Relaxed structures: Fm-3m Pt(110) on Pm-3m TiRe(110)

4 cells of Pt(110) on 3 of TiRe(110), with [1-10] along [1-11]; the film is strained by −3.6% and −3.6% in the plane and +7.0% along its normal. The learned potential PET-MAD placed the film on the substrate, for up to three pairs of terminations. DFT then relaxed up to 6 Å on each side of the interface, with the rest of the substrate held and the rest of the film rigid, and the same atoms of each slab alone.

The interface (Pt36Re18Ti18), relaxed in r2SCAN+rVV10:
72
Lattice="3.0969 4.3797 0 -6.1938 4.3797 0 0 0 38.4" pbc="T T F"
Ti 0.002 2.188 6.792
Ti -3.095 6.567 6.792
Ti 0.002 6.567 6.792
Re -4.645 4.374 6.871
Re -1.548 4.374 6.871
Re 1.549 4.374 6.871
Re -1.547 2.188 8.926
Re -4.644 6.568 8.926
Re -1.547 6.568 8.926
Ti -6.192 4.378 8.988
Ti -3.095 4.378 8.988
Ti 0.002 4.378 8.988
Ti -0.001 2.19 11.136
Re -4.645 4.379 11.146
Re -1.548 4.379 11.146
Re 1.549 4.379 11.146
Ti -3.098 6.569 11.136
Ti -0.001 6.569 11.136
Ti 0 0 13.343
Re -1.54 2.192 13.316
Re 1.549 2.19 13.329
Ti -3.103 4.38 13.319
Ti 0.006 4.38 13.319
Re -1.557 6.566 13.316
Ti -3.096 2.191 15.464
Ti 0.022 2.212 15.502
Re -1.548 4.381 15.51
Ti -3.117 6.55 15.503
Re -4.671 4.363 15.568
Re 1.575 4.398 15.566
Re -1.482 2.243 17.67
Ti -3.098 4.283 17.66
Ti 0.005 4.482 17.658
Re -1.612 6.522 17.672
Ti 0.001 0.002 17.791
Re 1.549 2.192 17.779
Pt -0.029 3.075 19.761
Pt -4.545 3.447 19.836
Pt 1.447 5.325 19.836
Pt -3.07 5.697 19.761
Pt -2.306 3.297 21.237
Pt -0.792 5.477 21.237
Pt 2.309 3.311 21.346
Pt -5.407 5.463 21.346
Pt -1.575 1.12 22.778
Pt -4.619 3.275 22.778
Pt -0.022 3.304 22.75
Pt -3.076 5.47 22.751
Pt 0.776 1.103 24.248
Pt 2.321 3.293 24.248
Pt -2.314 3.289 24.258
Pt -0.783 5.486 24.258
Pt -1.548 1.103 25.746
Pt -4.645 3.293 25.746
Pt 0 3.293 25.746
Pt -3.097 5.483 25.746
Pt 0.773 1.103 27.231
Pt -2.324 3.293 27.231
Pt 2.322 3.293 27.231
Pt -0.775 5.483 27.231
Pt -1.55 1.103 28.738
Pt -4.647 3.292 28.738
Pt -0.002 3.292 28.738
Pt -3.099 5.482 28.738
Pt 0.774 1.1 30.268
Pt -2.323 3.29 30.268
Pt 2.323 3.29 30.268
Pt -0.774 5.479 30.268
Pt -1.548 1.1 31.616
Pt -4.645 3.29 31.616
Pt 0.001 3.29 31.616
Pt -3.096 5.479 31.616

The strained slab of Fm-3m Pt(110) alone (Pt36), relaxed in r2SCAN+rVV10:
36
Lattice="3.0969 4.3797 0 -6.1938 4.3797 0 0 0 25.6" pbc="T T F"
Pt -1.545 1.106 6.965
Pt -4.642 3.296 6.965
Pt 0.003 3.296 6.965
Pt -3.093 5.485 6.965
Pt 0.777 1.106 8.311
Pt -2.319 3.296 8.311
Pt 2.326 3.296 8.311
Pt -0.771 5.486 8.311
Pt -1.546 1.106 9.836
Pt -4.643 3.296 9.836
Pt 0.003 3.296 9.836
Pt -3.094 5.486 9.836
Pt 0.777 1.107 11.318
Pt -2.32 3.297 11.318
Pt 2.326 3.297 11.318
Pt -0.771 5.487 11.318
Pt -1.545 1.108 12.802
Pt -4.642 3.298 12.802
Pt 0.004 3.298 12.802
Pt -3.093 5.488 12.802
Pt 0.777 1.108 14.287
Pt -2.32 3.298 14.287
Pt 2.325 3.298 14.287
Pt -0.772 5.488 14.287
Pt -1.547 1.107 15.793
Pt -4.644 3.297 15.793
Pt 0.002 3.297 15.793
Pt -3.095 5.487 15.793
Pt 0.778 1.104 17.324
Pt -2.319 3.294 17.324
Pt 2.326 3.294 17.324
Pt -0.771 5.484 17.324
Pt -1.544 1.105 18.671
Pt -4.641 3.294 18.671
Pt 0.004 3.294 18.671
Pt -3.093 5.484 18.671
